Relaxed structures: amorphous Sn80In13Ga7 oxide

A learned potential made each cell by melting and quenching, and DFT then relaxed it at 0 K.

A cell of the glass, with its volume free (Ga2In4O65Sn28), relaxed in r2SCAN+rVV10:
99
Lattice="10.7943 0 0 0 10.7943 0 0 0 10.7943" pbc="T T T"
Sn 4.05 7.816 0.143
O 1.987 7.953 0.084
O 8.324 5.302 0.286
Sn 9.464 1.414 0.417
Ga 9.948 4.5 0.43
O 2.568 10.593 0.376
O 0.445 5.805 0.75
O 5.628 6.743 0.758
Sn 6.64 10.05 0.867
O 0.072 9.446 1.224
O 5.826 3.889 1.31
In 7.842 6.992 1.345
O 3.116 6.036 1.377
O 9.84 3.017 1.492
O 4.747 9.345 1.542
O 6.956 1.023 1.838
O 3.928 1.41 1.778
Sn 0.872 7.59 1.81
Sn 4.91 5.491 2.158
O 9.516 0.544 2.311
O 9.68 7.603 2.387
O 7.384 8.975 2.456
Ga 9.371 9.476 2.528
Sn 5.626 2.292 2.555
O 6.823 6.04 2.872
O 2.199 8.758 2.913
Sn 3.471 10.423 2.94
O 4.339 3.804 3.245
O 7.421 3.116 3.413
O 1.337 6.461 3.554
Sn 8.894 1.801 3.712
O 4.514 6.716 3.736
O 9.513 5.549 3.807
O 5.017 0.825 3.88
In 6.106 8.195 4.128
Sn 7.667 4.908 4.244
O 10.346 3.113 4.275
O 4.197 9.189 4.449
O 9.16 9.277 4.395
Sn 2.871 7.56 4.532
Sn 0.497 4.937 4.595
O 2.218 0.407 4.659
O 1.96 3.508 4.729
O 10.105 0.72 5.027
In 9.416 7.364 4.992
O 7.553 1.017 5.06
Sn 3.917 4.1 5.135
O 5.889 4.666 5.247
O 7.362 6.861 5.309
Sn 0.849 1.927 5.379
O 2.798 5.71 5.667
Sn 5.63 0.681 5.754
O 6.556 9.554 5.844
O 1.607 8.43 5.909
O 4.237 2.33 6.005
O 8.358 4.576 6.134
O 10.78 6.188 6.123
Sn 8.707 10.402 6.07
Sn 2.338 10.223 6.566
O 4.26 7.447 6.736
Sn 6.674 5.551 6.944
O 9.426 8.625 6.918
O 4.283 10.411 6.939
O 0.079 3.267 7.042
O 1.304 1.063 7.1
O 4.928 4.721 7.525
O 6.085 1.586 7.569
O 8.912 0.752 7.662
Sn 3.278 5.917 7.687
Sn 0.365 7.708 7.732
Sn 5.409 8.796 7.676
O 2.636 3.842 7.811
Sn 9.496 4.527 7.822
Sn 4.38 2.757 7.998
O 6.706 7.202 8.063
O 1.624 9.333 8.281
O 7.123 9.692 8.321
O 7.518 4.482 8.448
O 9.486 6.476 8.36
O 1.47 6.234 8.534
O 3.036 1.395 8.815
Sn 1.195 2.561 8.751
Sn 7.387 0.819 8.946
Sn 8.377 8.161 8.874
O 10.289 8.611 9.437
O 4.419 8.891 9.367
O 10.428 3.887 9.499
O 3.801 6.067 9.641
O 4.988 2.888 9.875
O 0.247 1.019 9.953
O 8.08 2.375 10.034
O 5.722 0.334 10.207
Sn 0.994 9.821 10.22
In 6.793 4.016 10.317
O 2.039 3.381 10.477
Sn 2.124 5.348 10.514
Sn 3.898 1.166 10.59
O 7.461 8.334 10.639
O 8.386 10.65 10.585

A cell of the glass, with its volume free (Ga3In5O66Sn27), relaxed in r2SCAN+rVV10:
101
Lattice="10.8424 0 0 0 10.8424 0 0 0 10.8424" pbc="T T T"
O 2.375 0.798 0.126
O 6.419 7.341 0.105
O 8.891 7.114 0.403
Sn 4.639 8.153 0.524
In 1.374 9.916 0.707
O 9.884 4.735 0.845
Sn 0.029 6.785 0.823
Sn 7.384 0.941 0.949
O 6.817 3.04 0.899
O 1.816 5.819 1.058
Sn 4.033 0.806 1.328
O 4.02 2.858 1.263
O 3.556 9.687 1.251
O 8.381 9.869 1.265
O 9.045 1.993 1.388
Sn 2.314 3.916 1.504
Sn 8.248 4.113 1.755
Sn 7.575 7.675 1.842
O 1.105 8.234 1.957
O 4.202 6.83 2.072
O 5.983 8.777 2.222
O 5.945 0.822 2.331
O 7.122 5.696 2.263
O 0.232 10.807 2.373
O 1.182 2.627 2.745
Sn 2.309 6.932 2.842
O 0.161 6.061 2.893
Sn 10.093 1.648 3.044
O 9.061 7.948 3.179
O 3.631 1.349 3.288
O 2.893 4.894 3.318
Ga 9.976 9.576 3.299
O 9.054 3.432 3.504
In 5.092 5.446 3.497
O 6.147 3.675 3.758
O 3.16 8.638 3.832
O 8.845 0.133 3.859
Sn 5.478 1.774 4.108
In 5.216 8.788 4.182
Sn 2.063 1.713 4.417
Sn 10.271 6.758 4.578
O 0.143 8.864 4.689
O 8.356 5.711 4.812
O 5.84 6.898 4.78
O 5.462 10.726 4.832
O 0.072 1.588 4.912
O 1.709 6.913 4.882
O 7.252 1.823 5.095
Sn 7.797 3.782 5.07
O 7.403 8.899 5.238
O 2.544 0.128 5.529
Sn 2.063 8.954 5.505
O 4.131 4.929 5.556
Sn 2.18 5.14 5.637
O 0.108 4.939 5.652
Sn 7.702 10.792 5.67
O 1.998 3.133 5.808
O 4.543 2.143 5.916
Sn 7.494 7.086 6.007
Ga 4.327 0.17 6.444
O 3.994 8.968 6.447
Sn 0.041 2.884 6.508
O 9.646 7.168 6.496
O 8.919 3.19 6.658
O 6.675 4.425 6.69
O 9.184 0.243 6.912
Sn 4.716 3.856 7.151
O 6.255 10.819 7.16
O 1.222 9.051 7.331
O 1.798 6.128 7.43
O 0.898 1.404 7.63
Ga 10.704 5.943 7.623
Sn 10.815 10.471 7.714
O 6.605 7.165 7.752
O 0.338 4.044 8.07
O 4.396 5.724 8.136
In 4.576 7.842 8.097
O 3.89 0.592 8.247
Sn 7.782 3.783 8.34
O 3.195 3.548 8.489
O 9.013 5.502 8.551
O 5.911 2.793 8.652
O 8.564 8.514 8.84
Sn 5.769 0.221 9.024
In 2.328 1.775 9.128
Sn 2.69 5.607 9.277
Sn 7.689 6.818 9.467
O 10.601 0.057 9.644
O 8.971 2.805 9.561
O 5.235 9.236 9.607
O 0.556 5.912 9.709
O 6.853 4.926 9.803
O 7.638 0.27 9.915
Sn 10.509 3.974 9.947
O 3.315 7.5 9.891
Sn 9.188 9.639 10.284
Sn 5.327 3.613 10.514
O 1.39 3.25 10.621
O 0.077 8.576 10.596
O 5.351 1.232 10.689
O 3.851 4.894 10.796

A cell of the glass, with its volume free (Ga2In4O65Sn28), relaxed in r2SCAN+rVV10:
99
Lattice="10.7299 0 0 0 10.7299 0 0 0 10.7299" pbc="T T T"
Sn 9.775 1.022 0.047
O 10.491 4.681 0.204
In 7.818 9.222 0.205
Sn 8.48 4.007 0.493
Sn 3.338 9.684 0.546
Sn 3.398 6.014 0.633
O 1.389 9.158 0.582
O 5.376 10.224 0.721
Ga 2.204 2.713 0.79
O 0.868 1.397 1.121
O 3.699 4.015 1.061
O 6.763 7.794 1.085
O 9.567 10.068 1.228
O 6.487 4.692 1.313
O 10.405 7.405 1.321
O 3.721 7.866 1.428
O 9.151 2.404 1.579
O 5.694 1.869 1.957
Sn 0.082 5.544 1.978
O 8.788 5.273 2.159
O 1.062 3.619 2.292
Sn 7.011 6.365 2.302
Sn 0.243 9.152 2.335
O 2.175 5.923 2.355
O 3.342 10.566 2.421
Sn 5.174 3.796 2.561
Sn 5.333 10.609 2.715
O 4.925 5.943 2.82
Sn 10.624 1.948 2.953
Sn 3.44 7.242 3.422
O 6.924 9.651 3.357
O 1.758 8.387 3.543
O 0.579 0.075 3.574
O 9.629 8.634 3.819
O 8.968 1.141 3.905
O 3.742 3.467 3.937
O 6.757 3.648 3.937
O 0.005 5.749 3.993
In 1.867 4.499 4.108
O 7.365 6.93 4.199
O 4.529 8.728 4.249
O 5.327 0.951 4.38
In 2.527 10.107 4.439
Sn 7.223 1.747 4.71
O 0.579 2.918 4.693
Sn 9.388 6.948 4.937
O 2.744 6.18 5.146
Sn 6.49 8.723 5.101
In 9.525 10.233 5.164
O 2.722 1.199 5.264
Ga 4.243 2.251 5.291
O 5.355 5.457 5.791
O 7.441 10.698 5.752
O 8.471 2.933 5.85
Sn 7.002 4.425 5.931
O 5.859 2.547 6.194
O 8.611 5.692 6.331
O 10.652 7.712 6.258
O 8.181 8.31 6.305
Sn 1.263 2.13 6.377
O 2.211 9.322 6.379
O 0.076 0.451 6.516
O 3.1 3.235 6.67
Sn 1.775 7.369 6.778
O 5.455 9.278 6.81
Sn 3.785 5.177 6.918
O 1.808 5.413 7.467
O 3.731 7.123 7.455
O 0.063 3.29 7.585
Sn 6.635 10.71 7.683
Sn 8.823 2.712 7.833
O 2.264 1.163 7.937
O 7.349 4.095 7.913
Sn 8.5 6.982 8.047
Sn 1.204 10.217 7.958
O 8.319 0.853 8.083
O 6.498 6.674 8.117
O 1.26 8.34 8.534
O 4.53 4.174 8.581
Sn 5.047 8.095 8.606
O 5.316 1.187 8.699
O 10.286 6.249 8.691
Sn 3.605 2.358 8.772
Sn 0.708 4.68 9.075
O 6.609 9.287 9.121
O 0.03 0.019 9.405
Sn 6.219 4.98 9.425
O 3.641 9.327 9.363
O 9.131 8.342 9.47
O 9.416 2.784 9.745
O 2.032 3.342 9.726
O 8 5.601 10.041
O 4.836 6.409 10.034
Sn 0.257 7.744 10.121
O 6.718 3.131 10.238
O 1.745 6.223 10.248
O 7.732 0.568 10.708
Sn 5.894 1.373 10.713
O 3.632 1.533 10.676

A cell of the glass, with its volume free (Ga3In5O66Sn27), relaxed in r2SCAN+rVV10:
101
Lattice="10.8787 0 0 0 10.8787 0 0 0 10.8787" pbc="T T T"
O 2.765 7.659 0.137
Sn 6.263 7.827 0.322
In 8.658 10.601 0.393
O 5.755 3.562 0.476
Sn 9.887 2.928 0.685
O 6.794 0.726 0.902
O 7.394 6.259 0.945
Sn 9.495 6.356 0.93
Sn 1.118 8.615 0.916
Sn 3.875 2.882 1.006
O 2.959 10.088 1.097
O 7.824 8.889 1.247
O 2.054 2.292 1.418
O 3.353 4.86 1.488
O 10.848 10.11 1.629
Sn 7.106 4.413 1.703
O 9.217 4.581 1.744
O 5.035 7.764 1.985
Sn 1.249 0.668 2.053
O 7.874 2.657 2.397
O 10.036 7.662 2.393
O 10.564 2.058 2.456
O 4.762 2.137 2.692
Sn 6.526 1.102 2.804
O 1.959 8.274 2.757
Sn 3.765 9.305 2.8
O 8.462 0.15 2.877
O 0.9 5.752 3.14
Ga 2.459 4.886 3.16
Sn 8.645 9 3.163
O 6.084 4.885 3.255
O 5.433 10.431 3.377
O 2.407 0.057 3.56
O 7.468 7.351 3.689
Sn 5.443 6.655 3.846
Sn 9.146 2.076 3.9
Sn 0.651 7.484 4.115
O 2.435 3.343 4.303
O 3.717 5.639 4.33
In 3.594 1.597 4.377
O 4.437 8.343 4.498
O 10.36 9.2 4.453
O 7.182 1.698 4.711
O 9.867 6.613 4.987
O 7.874 9.385 5.102
O 10.035 1.021 5.321
O 9.704 3.538 5.259
In 5.732 9.759 5.428
O 4.761 2.909 5.696
Sn 8.062 7.28 5.698
O 1.803 7.921 5.726
O 3.983 0.083 5.766
O 6.201 6.514 5.807
Sn 3.273 4.345 5.928
O 1.438 5.258 6.199
Sn 9.803 10.102 6.207
Sn 10.348 5.216 6.345
Sn 6.341 2.074 6.57
In 2.641 9.65 6.636
Ga 9.657 2.302 6.798
O 6.602 0.094 6.92
O 8.555 5.837 7.083
O 3.711 5.898 7.122
O 7.956 2.879 7.318
O 5.678 8.533 7.338
O 8.75 8.639 7.263
O 0.687 10.098 7.252
Ga 1.947 6.807 7.384
O 2.619 3.124 7.471
O 0.042 6.892 7.657
O 9.604 0.714 7.766
O 10.453 3.727 7.839
Sn 5.428 6.57 7.789
O 2.999 8.208 8.179
O 6.117 4.838 8.276
O 5.481 2.204 8.411
O 3.497 10.766 8.407
Sn 6.771 9.698 8.534
In 8.06 4.504 8.701
Sn 3.51 1.831 8.791
Sn 9.599 7.66 8.939
Sn 1.257 3.776 9.017
Sn 0.152 0.126 9.082
O 1.882 5.699 9.073
O 1.447 1.71 9.222
O 7.524 0.362 9.469
O 7.464 8.006 9.459
O 9.687 9.554 9.652
O 9.106 5.905 9.822
O 4.997 6.635 9.949
Sn 3.358 9.346 9.86
O 3.221 3.693 10.031
O 1.393 9.774 10.073
Sn 6.426 1.902 10.216
O 5.354 9.383 10.164
O 8.125 3.162 10.422
Sn 3.266 5.777 10.514
O 4.4 1.386 10.594
O 10.134 1.126 10.734
O 0.29 4.109 10.719
O 10.845 7.369 10.761

A cell of the glass, with its volume free (Ga2In4O65Sn28), relaxed in r2SCAN+rVV10:
99
Lattice="10.8362 0 0 0 10.8362 0 0 0 10.8362" pbc="T T T"
O 7.943 9.991 0.039
O 4.617 10.056 0.039
O 3.288 1.641 0.389
Sn 3.936 3.505 0.362
O 5.963 3.756 0.362
Ga 0.21 7.137 0.398
O 0.894 2.798 0.561
Sn 8.364 8.138 0.638
Sn 3.225 8.758 0.606
Sn 5.94 5.955 0.723
O 1.861 10.412 0.746
O 0.007 5.406 0.881
O 3.822 5.392 0.973
O 6.999 1.327 1.111
O 8.056 6.246 1.199
Sn 6.183 10.328 1.155
O 9.927 0.963 1.606
O 4.789 7.578 1.643
O 10.14 8.331 1.564
In 0.206 10.129 2.035
Sn 6.456 2.997 2.219
O 2.15 7.89 2.254
In 10.551 2.931 2.442
O 4.317 3.014 2.447
O 8.429 3.436 2.449
O 7.108 9.072 2.441
In 3.268 1.057 2.524
O 6.327 5.089 2.607
Sn 3.543 6.436 2.731
O 5.026 10.704 2.79
Sn 8.379 5.403 3.015
O 1.491 2.155 3.283
O 2.122 5.075 3.254
O 1.956 10.45 3.353
O 10.265 4.852 3.514
O 6.503 2.251 4.139
O 10.393 10.274 4.075
O 8.395 7.042 4.188
O 3.924 8.3 4.18
Sn 5.877 9.381 4.162
O 0.153 7.688 4.339
Sn 1.933 8.689 4.337
Sn 3.302 3.736 4.403
O 4.377 5.531 4.383
O 9.974 2.161 4.45
O 3.56 1.755 4.641
Sn 0.724 5.738 4.733
Sn 0.817 0.861 4.752
O 7.785 4.607 5.012
O 6.007 7.627 5.141
In 9.371 8.789 5.104
Sn 8.229 2.643 5.179
O 7.58 9.827 5.323
O 2.199 6.969 5.464
O 1.687 4.078 5.573
O 4.934 10.473 5.607
Sn 7.404 6.377 5.825
Sn 5.193 1.7 5.853
Sn 4.192 6.958 5.864
O 1.812 10.012 5.895
O 4.549 3.629 6.163
O 7.142 1.428 6.422
O 10.589 5.368 6.531
O 0.998 1.513 6.57
Sn 0.419 3.365 6.945
O 9.269 2.901 6.96
O 8.665 7.419 6.957
O 9.65 10.07 7.05
O 5.854 6.288 7.15
Sn 3.401 10.401 7.096
O 3.756 8.416 7.332
Sn 7.708 10.543 7.303
O 3.389 5.865 7.501
O 4.331 1.191 7.61
O 6.573 3.656 7.778
O 0.663 8.151 7.856
Sn 4.813 4.49 8.056
Sn 10.072 6.61 8.148
O 6.402 9.348 8.117
Ga 0.263 10.015 8.209
Sn 8.178 3.139 8.649
Sn 2.331 7.196 8.623
O 2.022 10.622 8.652
O 0.775 2.877 8.845
Sn 5.701 7.677 8.827
O 7.961 1.074 8.898
O 9.274 4.891 8.931
O 0.923 5.75 9.043
O 3.527 3.672 9.294
O 5.687 5.733 9.535
O 10.578 0.211 9.769
O 3.927 7.723 9.752
O 9.642 7.568 9.931
Sn 1.558 1.155 10.212
Sn 0.003 4.183 10.185
O 9.087 2.917 10.435
O 1.637 7.943 10.45
O 6.59 7.791 10.627
Sn 8.847 0.937 10.773

A cell of the glass, with its volume free (Ga3In5O66Sn27), relaxed in r2SCAN+rVV10:
101
Lattice="10.9075 0 0 0 10.9075 0 0 0 10.9075" pbc="T T T"
O 1.617 1.631 0.024
O 10.771 10.191 0.075
Sn 7.526 1.438 0.321
O 1.287 6.254 0.493
Sn 4.542 10.833 0.542
In 0.984 8.403 0.593
Sn 2.142 3.428 0.693
O 4.209 6.784 0.676
O 7.429 7.864 0.744
O 9.509 1.56 1.002
O 9.369 5.368 0.982
O 7.925 10.437 1.09
O 7.67 3.264 1.266
O 5.836 1.186 1.597
O 4.156 3.546 1.603
Sn 9.829 3.465 1.568
Sn 6.09 4.502 1.596
O 2.527 9.308 1.765
Sn 9.874 10.627 1.805
Sn 8.834 7.014 1.947
O 3.355 0.965 2.042
Ga 6.872 9.182 1.976
O 5.063 9.41 1.955
O 10.429 8.567 2.246
O 1.136 3.556 2.367
Sn 3.812 7.734 2.382
O 7.068 5.967 2.576
O 0.431 0.693 2.868
Sn 4.704 2.143 3.123
O 2.15 6.913 3.081
Sn 2.215 10.704 3.21
O 7.876 8.276 3.286
O 5.97 3.711 3.428
O 10.09 6.248 3.426
O 8.897 0.009 3.567
O 9.769 3.237 3.574
O 4.912 7.351 3.948
Sn 0.581 7.658 3.984
Ga 1.683 3.437 4.116
O 3.32 2.764 4.525
Sn 6.592 6.499 4.491
O 1.224 9.551 4.457
Sn 10.07 1.333 4.556
O 6.481 9.85 4.605
O 3.627 0.145 4.673
O 5.948 1.651 4.722
Ga 9.829 4.893 4.712
O 7.994 5.006 4.916
O 0.814 4.745 5.014
Sn 8.373 9.434 4.96
O 0.997 1.902 5.166
O 10.008 8.34 5.185
Sn 6.903 3.361 5.289
O 8.688 2.225 5.646
O 5.578 5.076 5.626
Sn 5.467 0.022 5.851
O 7.524 7.663 5.907
O 1.369 7.525 6.032
O 9.814 10.747 6.048
Sn 2.637 1.277 6.178
O 9.964 5.656 6.507
Sn 0.395 9.35 6.556
O 2.913 4.917 6.812
Sn 1.109 5.703 6.802
O 2.212 10.27 6.921
O 4.457 1.349 6.999
O 7.167 0.231 7.093
O 7.195 3.202 7.256
Sn 4.73 5.365 7.403
O 5.107 9.58 7.402
Sn 8.514 6.803 7.476
Sn 8.494 1.677 7.698
O 10.004 8.198 7.779
O 2.141 2.043 8.011
O 6.627 6.075 8.041
O 10.351 2.147 8.074
In 3.37 9.408 8.543
O 0.246 10.299 8.518
O 5.105 3.834 8.612
O 4.226 6.846 8.716
O 1.083 5.91 8.779
Sn 6.563 10.124 8.776
In 4.066 2.144 8.943
O 7.664 8.375 8.88
O 8.956 5.531 9.025
In 7.187 4.269 9.108
Sn 0.73 1.229 9.23
O 8.423 10.894 9.341
Sn 9.607 9.265 9.464
O 8.071 2.494 9.598
O 3.403 0.251 9.807
O 2.25 8.287 9.821
O 5.904 0.882 9.958
O 2.996 4.276 10.078
Sn 2.81 6.299 10.054
In 6.069 7.23 10.11
O 5.282 9.237 10.127
Sn 10.556 5.67 10.208
O 10.046 7.649 10.6
O 6.304 5.255 10.717
O 0.118 3.771 10.813
